Relaxed surfaces of InGeS3 (R-3)

Miller indices refer to the conventional cell with roughly a = 6.3 Å, c = 19.4 Å. A slab's termination, or an adsorbate's site, needn't be the most stable one. Unless it was free, the lattice is the bulk crystal's, which may come from another functional.

A (0001) slab (4 Ge, 4 In and 12 S atoms), relaxed in r2SCAN+rVV10:
20
Lattice="6.3007 0 0 -3.1504 5.4566 0 0 0 24.1928" pbc="T T F"
S 4.141 0.004 7.161
S 1.083 1.868 7.161
S 4.227 3.584 7.161
Ge 0 0 7.697
In 3.15 1.819 8.849
In 0 3.638 8.835
Ge 0 0 10.035
S -1.079 1.881 10.535
S 2.061 3.581 10.535
S -0.981 5.451 10.535
S 4.24 0.057 13.657
S 1.079 1.756 13.657
S 4.132 3.644 13.657
Ge 0 3.638 14.158
In 3.15 1.819 15.344
In 0 0 15.358
Ge 0 3.638 16.496
S 2.074 0.054 17.032
S 5.217 1.769 17.032
S 2.16 3.634 17.032
